Relaxed structures: P-3m1 MgO2H2(0001) on F-43m CdTe(110)

11 cells of MgO2H2(0001) on 3 of CdTe(110), with [5-4-10] along [1-1-2]; the film is strained by +1.9% and −4.4% in the plane and +0.9% along its normal. The learned potential PET-MAD placed the film on the substrate, for up to three pairs of terminations. DFT then relaxed up to 6 Å on each side of the interface, with the rest of the substrate held and the rest of the film rigid, and the same atoms of each slab alone.

The interface (30 Cd, 88 H, 44 Mg, 88 O and 30 Te atoms), relaxed in r2SCAN+rVV10:
280
Lattice="4.6152 6.5269 0 -9.2304 6.5269 0 0 0 56" pbc="T T F"
Te -4.618 5.041 7.277
Te -0.002 5.041 7.277
Te -4.618 11.568 7.277
Cd -2.311 3.733 8.083
Cd 2.304 3.733 8.083
Cd -2.311 10.26 8.083
Cd -4.616 6.459 9.697
Cd -0.001 6.459 9.697
Cd -4.616 12.986 9.697
Te -6.926 8.105 9.825
Te -2.31 8.105 9.825
Te 2.305 8.106 9.825
Cd -2.308 3.264 12.088
Cd 2.308 3.264 12.088
Te -4.615 4.895 12.088
Te 0 4.895 12.088
Cd -2.308 9.79 12.088
Te -4.615 11.422 12.088
Cd 0 0 14.395
Te -2.308 1.632 14.395
Cd -4.615 6.527 14.395
Cd 0 6.527 14.395
Te -6.923 8.159 14.395
Te -2.308 8.159 14.395
Cd -2.308 3.264 16.703
Cd 2.308 3.264 16.703
Te -4.615 4.895 16.703
Te 0 4.895 16.703
Cd -2.308 9.79 16.703
Te -4.615 11.422 16.703
Cd 0 0 19.01
Te -2.308 1.632 19.01
Cd -4.615 6.527 19.01
Cd 0 6.527 19.01
Te -6.923 8.159 19.01
Te -2.308 8.159 19.01
Cd -2.308 3.264 21.318
Cd 2.308 3.263 21.318
Te -4.615 4.895 21.318
Te 0 4.895 21.318
Cd -2.308 9.79 21.318
Te -4.615 11.422 21.318
Cd 0 0 23.626
Te -2.308 1.632 23.626
Cd -4.615 6.527 23.626
Cd 0 6.527 23.626
Te -6.923 8.159 23.626
Te -2.308 8.159 23.626
Te -4.612 4.85 25.897
Te -0.007 4.861 25.907
Te -4.624 11.376 25.894
Cd -2.305 3.191 26.007
Cd -6.935 9.724 26.003
Cd -2.31 9.73 25.995
Cd 0.001 0.442 27.677
Cd -4.613 6.977 27.673
Cd -0.018 6.989 27.69
Te -2.308 1.777 28.421
Te -6.923 8.304 28.412
Te -2.323 8.337 28.42
H -0.736 1.316 30.828
H 1.818 3 30.836
H -1.195 4.114 30.812
H -4.076 5.299 30.806
H 1.397 6.003 30.801
H -7.048 6.582 30.81
H -1.581 7.173 30.833
H -4.503 8.415 30.816
H 0.966 8.961 30.838
H -1.993 10.079 30.819
H -4.966 11.223 30.808
O -0.693 1.28 31.782
O 1.823 3.054 31.79
O -1.128 4.227 31.76
O -4.055 5.42 31.753
O 1.396 6.024 31.757
O -6.999 6.612 31.764
O -1.533 7.202 31.787
O -4.475 8.402 31.771
O 0.979 8.99 31.794
O -1.955 10.168 31.771
O -4.902 11.351 31.754
Mg -1.837 2.637 32.839
Mg -4.779 3.822 32.819
Mg 0.676 4.415 32.791
Mg -2.26 5.597 32.802
Mg 3.195 6.196 32.793
Mg -5.198 6.79 32.787
Mg 0.26 7.384 32.82
Mg -8.128 7.978 32.823
Mg -2.675 8.57 32.821
Mg -5.616 9.758 32.834
Mg -3.1 11.532 32.79
O -8.851 6.37 33.849
O -0.032 2.823 33.876
O -2.975 4.01 33.875
O 2.477 4.606 33.863
O -5.914 5.194 33.851
O -0.456 5.776 33.853
O -3.401 6.965 33.851
O 2.063 7.558 33.87
O -6.325 8.151 33.869
O -0.876 8.751 33.877
O -3.81 9.941 33.869
H 0.037 2.886 34.832
H -2.975 4.06 34.834
H 2.463 4.661 34.821
H -5.906 5.232 34.811
H -0.449 5.757 34.813
H -8.861 6.361 34.81
H -3.383 6.987 34.811
H 2.119 7.562 34.829
H -6.274 8.129 34.828
H -0.834 8.764 34.837
H -3.76 10.001 34.826
H -0.717 1.265 35.456
H 1.817 2.992 35.456
H -1.194 4.158 35.459
H -4.128 5.394 35.457
H 1.318 5.999 35.457
H -7.079 6.565 35.458
H -1.583 7.154 35.456
H -4.504 8.379 35.456
H 0.953 8.935 35.456
H -1.983 10.118 35.456
H -4.979 11.287 35.458
O -0.727 1.249 36.416
O 1.791 3.029 36.416
O -1.146 4.216 36.416
O -4.083 5.402 36.416
O 1.371 5.996 36.416
O -7.02 6.589 36.416
O -1.566 7.182 36.416
O -4.503 8.369 36.416
O 0.952 8.962 36.416
O -1.985 10.149 36.416
O -4.922 11.336 36.416
Mg -1.859 2.617 37.465
Mg -4.796 3.804 37.465
Mg 0.658 4.397 37.465
Mg -2.279 5.584 37.465
Mg 3.175 6.177 37.465
Mg -5.216 6.771 37.465
Mg 0.238 7.364 37.465
Mg -8.153 7.957 37.465
Mg -2.699 8.551 37.465
Mg -5.636 9.738 37.465
Mg -3.118 11.518 37.465
O -0.056 2.798 38.512
O -2.993 3.985 38.512
O 2.462 4.578 38.512
O -5.93 5.172 38.512
O -0.475 5.765 38.512
O -8.866 6.358 38.512
O -3.412 6.952 38.512
O 2.042 7.545 38.512
O -6.349 8.138 38.512
O -0.895 8.732 38.512
O -3.832 9.918 38.512
H -0.031 2.821 39.476
H -2.968 4.008 39.476
H 2.487 4.601 39.476
H -5.905 5.194 39.476
H -0.45 5.788 39.476
H -8.842 6.381 39.476
H -3.387 6.975 39.476
H 2.067 7.568 39.476
H -6.324 8.161 39.476
H -0.87 8.755 39.476
H -3.807 9.941 39.476
H -0.751 1.224 40.065
H 1.766 3.004 40.065
H -1.171 4.191 40.065
H -4.108 5.377 40.065
H 1.347 5.971 40.065
H -7.045 6.564 40.065
H -1.59 7.158 40.065
H -4.527 8.344 40.065
H 0.927 8.938 40.065
H -2.01 10.124 40.065
H -4.947 11.311 40.065
O -0.727 1.249 41.029
O 1.791 3.029 41.029
O -1.146 4.216 41.029
O -4.083 5.402 41.029
O 1.371 5.996 41.029
O -7.02 6.589 41.029
O -1.566 7.182 41.029
O -4.503 8.369 41.029
O 0.952 8.962 41.029
O -1.985 10.149 41.029
O -4.922 11.336 41.029
Mg -1.859 2.617 42.078
Mg -4.796 3.804 42.078
Mg 0.658 4.397 42.078
Mg -2.279 5.584 42.078
Mg 3.175 6.177 42.078
Mg -5.216 6.771 42.078
Mg 0.238 7.364 42.078
Mg -8.153 7.957 42.078
Mg -2.699 8.551 42.078
Mg -5.636 9.738 42.078
Mg -3.118 11.518 42.078
O -0.056 2.798 43.125
O -2.993 3.985 43.125
O 2.462 4.578 43.125
O -5.93 5.172 43.125
O -0.475 5.765 43.125
O -8.866 6.358 43.125
O -3.412 6.952 43.125
O 2.042 7.545 43.125
O -6.349 8.138 43.125
O -0.895 8.732 43.125
O -3.832 9.918 43.125
H -0.031 2.821 44.089
H -2.968 4.008 44.089
H 2.487 4.601 44.089
H -5.905 5.194 44.089
H -0.45 5.788 44.089
H -8.842 6.381 44.089
H -3.387 6.975 44.089
H 2.067 7.568 44.089
H -6.324 8.161 44.089
H -0.87 8.755 44.089
H -3.807 9.941 44.089
H -0.767 1.213 44.723
H 1.751 2.993 44.723
H -1.186 4.18 44.723
H -4.123 5.366 44.723
H 1.331 5.96 44.723
H -7.06 6.553 44.723
H -1.606 7.146 44.723
H -4.543 8.333 44.723
H 0.911 8.926 44.723
H -2.025 10.113 44.723
H -4.962 11.3 44.723
O -0.731 1.24 45.681
O 1.786 3.02 45.681
O -1.151 4.206 45.681
O -4.088 5.393 45.681
O 1.366 5.986 45.681
O -7.025 6.58 45.681
O -1.571 7.173 45.681
O -4.508 8.36 45.681
O 0.947 8.953 45.681
O -1.99 10.14 45.681
O -4.927 11.327 45.681
Mg -1.869 2.608 46.735
Mg -4.806 3.794 46.735
Mg 0.648 4.388 46.735
Mg -2.289 5.574 46.735
Mg 3.166 6.168 46.735
Mg -5.226 6.761 46.735
Mg 0.229 7.354 46.735
Mg -8.163 7.948 46.735
Mg -2.708 8.541 46.735
Mg -5.645 9.728 46.735
Mg -3.128 11.508 46.735
O -0.072 2.784 47.769
O -3.009 3.971 47.769
O 2.445 4.564 47.769
O -5.946 5.157 47.769
O -0.492 5.751 47.769
O -8.883 6.344 47.769
O -3.429 6.937 47.769
O 2.026 7.531 47.769
O -6.365 8.124 47.769
O -0.911 8.717 47.769
O -3.848 9.904 47.769
H -0.03 2.823 48.722
H -2.967 4.01 48.722
H 2.487 4.603 48.722
H -5.904 5.196 48.722
H -0.45 5.79 48.722
H -8.841 6.383 48.722
H -3.387 6.976 48.722
H 2.068 7.57 48.722
H -6.324 8.163 48.722
H -0.869 8.756 48.722
H -3.806 9.943 48.722

The strained slab of P-3m1 MgO2H2(0001) alone (88 H, 44 Mg and 88 O atoms), relaxed in r2SCAN+rVV10:
220
Lattice="4.6152 6.5269 0 -9.2304 6.5269 0 0 0 32" pbc="T T F"
H -0.745 1.214 7.045
H 1.774 2.993 7.044
H -1.164 4.179 7.046
H -4.1 5.37 7.045
H 1.355 5.959 7.045
H -7.034 6.55 7.046
H -1.582 7.148 7.046
H -4.519 8.331 7.046
H 0.937 8.925 7.045
H -2.006 10.112 7.045
H -4.938 11.304 7.045
O -0.707 1.265 7.999
O 1.811 3.045 7.997
O -1.127 4.232 7.999
O -4.063 5.419 7.998
O 1.391 6.012 7.998
O -6.999 6.605 7.999
O -1.546 7.199 7.999
O -4.483 8.385 7.999
O 0.972 8.978 7.998
O -1.966 10.165 7.998
O -4.902 11.353 7.999
Mg -1.846 2.63 9.041
Mg -4.783 3.816 9.037
Mg 0.671 4.409 9.04
Mg -2.266 5.596 9.04
Mg 3.189 6.19 9.041
Mg -5.202 6.783 9.041
Mg 0.252 7.376 9.04
Mg -8.139 7.97 9.039
Mg -2.685 8.563 9.041
Mg -5.622 9.75 9.039
Mg -3.105 11.53 9.041
O -0.044 2.811 10.091
O -2.982 3.998 10.091
O 2.473 4.591 10.091
O -5.918 5.184 10.091
O -0.464 5.777 10.091
O -8.855 6.371 10.092
O -3.4 6.964 10.092
O 2.053 7.558 10.092
O -6.338 8.152 10.091
O -0.883 8.745 10.091
O -3.821 9.931 10.092
H -0.018 2.838 11.051
H -2.96 4.023 11.051
H 2.502 4.609 11.051
H -5.89 5.197 11.051
H -0.438 5.801 11.051
H -8.825 6.404 11.051
H -3.37 6.99 11.052
H 2.078 7.575 11.052
H -6.313 8.173 11.051
H -0.853 8.774 11.051
H -3.803 9.956 11.052
H -0.755 1.229 11.685
H 1.765 3.001 11.685
H -1.175 4.192 11.685
H -4.108 5.383 11.685
H 1.346 5.965 11.685
H -7.04 6.558 11.685
H -1.587 7.162 11.684
H -4.529 8.343 11.685
H 0.93 8.936 11.685
H -2.018 10.12 11.685
H -4.946 11.322 11.684
O -0.729 1.248 12.645
O 1.788 3.028 12.645
O -1.149 4.215 12.645
O -4.085 5.402 12.645
O 1.369 5.995 12.645
O -7.022 6.588 12.645
O -1.568 7.182 12.645
O -4.505 8.368 12.645
O 0.949 8.962 12.645
O -1.988 10.148 12.645
O -4.925 11.335 12.645
Mg -1.862 2.617 13.693
Mg -4.799 3.803 13.693
Mg 0.655 4.397 13.693
Mg -2.282 5.583 13.693
Mg 3.173 6.177 13.693
Mg -5.218 6.77 13.693
Mg 0.236 7.363 13.693
Mg -8.155 7.957 13.693
Mg -2.701 8.55 13.693
Mg -5.638 9.737 13.693
Mg -3.121 11.517 13.693
O -0.058 2.797 14.741
O -2.995 3.984 14.741
O 2.459 4.578 14.741
O -5.932 5.171 14.741
O -0.478 5.764 14.741
O -8.869 6.358 14.741
O -3.414 6.951 14.741
O 2.04 7.544 14.741
O -6.351 8.138 14.741
O -0.897 8.731 14.741
O -3.834 9.918 14.741
H -0.033 2.821 15.705
H -2.97 4.007 15.705
H 2.484 4.601 15.705
H -5.907 5.194 15.705
H -0.453 5.787 15.705
H -8.844 6.381 15.705
H -3.39 6.974 15.705
H 2.065 7.567 15.705
H -6.327 8.161 15.705
H -0.872 8.754 15.705
H -3.809 9.941 15.705
H -0.754 1.223 16.294
H 1.764 3.003 16.294
H -1.173 4.19 16.294
H -4.11 5.377 16.294
H 1.344 5.97 16.294
H -7.047 6.564 16.294
H -1.593 7.157 16.294
H -4.53 8.344 16.294
H 0.925 8.937 16.294
H -2.012 10.124 16.294
H -4.949 11.31 16.294
O -0.729 1.248 17.258
O 1.788 3.028 17.258
O -1.149 4.215 17.258
O -4.085 5.402 17.258
O 1.369 5.995 17.258
O -7.022 6.588 17.258
O -1.568 7.182 17.258
O -4.505 8.368 17.258
O 0.949 8.962 17.258
O -1.988 10.148 17.258
O -4.925 11.335 17.258
Mg -1.862 2.617 18.306
Mg -4.799 3.803 18.306
Mg 0.655 4.397 18.306
Mg -2.282 5.583 18.306
Mg 3.173 6.177 18.306
Mg -5.218 6.77 18.306
Mg 0.236 7.363 18.306
Mg -8.155 7.957 18.306
Mg -2.701 8.55 18.306
Mg -5.638 9.737 18.306
Mg -3.121 11.517 18.306
O -0.058 2.797 19.354
O -2.995 3.984 19.354
O 2.459 4.578 19.354
O -5.932 5.171 19.354
O -0.478 5.764 19.354
O -8.869 6.358 19.354
O -3.414 6.951 19.354
O 2.04 7.544 19.354
O -6.351 8.138 19.354
O -0.897 8.731 19.354
O -3.834 9.918 19.354
H -0.033 2.821 20.317
H -2.97 4.007 20.317
H 2.484 4.601 20.317
H -5.907 5.194 20.317
H -0.453 5.787 20.317
H -8.844 6.381 20.317
H -3.39 6.974 20.317
H 2.065 7.567 20.317
H -6.327 8.161 20.317
H -0.872 8.754 20.317
H -3.809 9.941 20.317
H -0.769 1.212 20.952
H 1.748 2.992 20.952
H -1.189 4.179 20.952
H -4.126 5.366 20.952
H 1.329 5.959 20.952
H -7.063 6.552 20.952
H -1.608 7.146 20.952
H -4.545 8.332 20.952
H 0.909 8.926 20.952
H -2.028 10.112 20.952
H -4.965 11.299 20.952
O -0.734 1.239 21.909
O 1.784 3.019 21.909
O -1.153 4.206 21.909
O -4.09 5.393 21.909
O 1.364 5.986 21.909
O -7.027 6.579 21.909
O -1.573 7.173 21.909
O -4.51 8.359 21.909
O 0.944 8.953 21.909
O -1.993 10.139 21.909
O -4.929 11.326 21.909
Mg -1.872 2.607 22.964
Mg -4.809 3.794 22.964
Mg 0.646 4.387 22.964
Mg -2.291 5.574 22.964
Mg 3.163 6.167 22.964
Mg -5.228 6.761 22.964
Mg 0.226 7.354 22.964
Mg -8.165 7.947 22.964
Mg -2.711 8.541 22.964
Mg -5.648 9.727 22.964
Mg -3.13 11.507 22.964
O -0.074 2.783 23.998
O -3.011 3.97 23.998
O 2.443 4.563 23.998
O -5.948 5.157 23.998
O -0.494 5.75 23.998
O -8.885 6.343 23.998
O -3.431 6.937 23.998
O 2.023 7.53 23.998
O -6.368 8.123 23.998
O -0.914 8.717 23.998
O -3.851 9.903 23.998
H -0.033 2.822 24.951
H -2.97 4.009 24.951
H 2.485 4.602 24.951
H -5.907 5.196 24.951
H -0.452 5.789 24.951
H -8.844 6.382 24.951
H -3.389 6.976 24.951
H 2.065 7.569 24.951
H -6.326 8.162 24.951
H -0.872 8.756 24.951
H -3.809 9.943 24.951
